Relaxed crystal structures

VOF2 (Pna21), relaxed in r2SCAN+U:
{"group": "Pna2_1", "cell": {"a": 5.281, "b": 5.187, "c": 7.434}, "sites": [["V", "4a", 0.5003, 0.0084, 0.04], ["O", "4a", 0.4858, 0.0614, 0.2529], ["F", "4a", 0.3127, 0.6874, 0.036], ["F", "4a", 0.6963, 0.3079, 0.9687]]}

FeVOF6 (Ima2), relaxed in r2SCAN+U:
{"group": "Ima2", "cell": {"a": 7.271, "b": 6.413, "c": 10.675}, "sites": [["Fe", "4a", 0, 0, 0], ["V", "4b", 0.25, 0.7219, 0.2394], ["O", "4b", 0.25, 0.4893, 0.1918], ["F", "4b", 0.25, 1.0079, 0.2492], ["F", "4b", 0.25, 0.0944, -0.0136], ["F", "8c", 0.0617, 0.7825, 0.1133], ["F", "8c", 0.0699, 0.6987, 0.362]]}

NaMnVF6 (P42nm), relaxed in r2SCAN+U:
{"group": "P4_2nm", "cell": {"a": 4.867, "c": 9.726}, "sites": [["Na", "2a", 0, 0, 0], ["Mn", "2a", 0, 0, 0.3324], ["V", "2a", 0, 0, 0.6672], ["F", "4c", 0.3185, 0.3185, 0.0119], ["F", "4c", 0.3038, 0.3038, 0.3138], ["F", "4c", 0.2811, 0.2811, 0.6745]]}

Mn2VOF5 (Pmn21), relaxed in r2SCAN+U:
{"group": "Pmn2_1", "cell": {"a": 9.673, "b": 4.809, "c": 4.822}, "sites": [["V", "2a", 0, 0.278, 0.02], ["Mn", "4b", 0.3423, 0.2573, 0.9802], ["O", "2a", 0, 0.547, 0.2856], ["F", "2a", 0, 0.9773, 0.7162], ["F", "4b", 0.3416, 0.5515, 0.3111], ["F", "4b", 0.3369, 0.9269, 0.686]]}

KVF3 (I4/mcm), relaxed in r2SCAN+U:
{"group": "I4/mcm", "cell": {"a": 5.822, "c": 8.311}, "sites": [["K", "4b", 0, 0.5, 0.25], ["V", "4c", 0, 0, 0], ["F", "4a", 0, 0, 0.25], ["F", "8h", 0.2198, 0.7198, 0]]}

KMnVF6 (Imma), relaxed in r2SCAN+U:
{"group": "Imma", "cell": {"a": 7.289, "b": 7.571, "c": 10.512}, "sites": [["K", "4e", 0, 0.25, 0.5993], ["V", "4a", 0, 0, 0], ["Mn", "4c", 0.25, 0.25, 0.25], ["F", "4e", 0, 0.25, 0.9449], ["F", "4e", 0, 0.25, 0.3426], ["F", "16j", 0.1886, 0.0394, 0.1235]]}
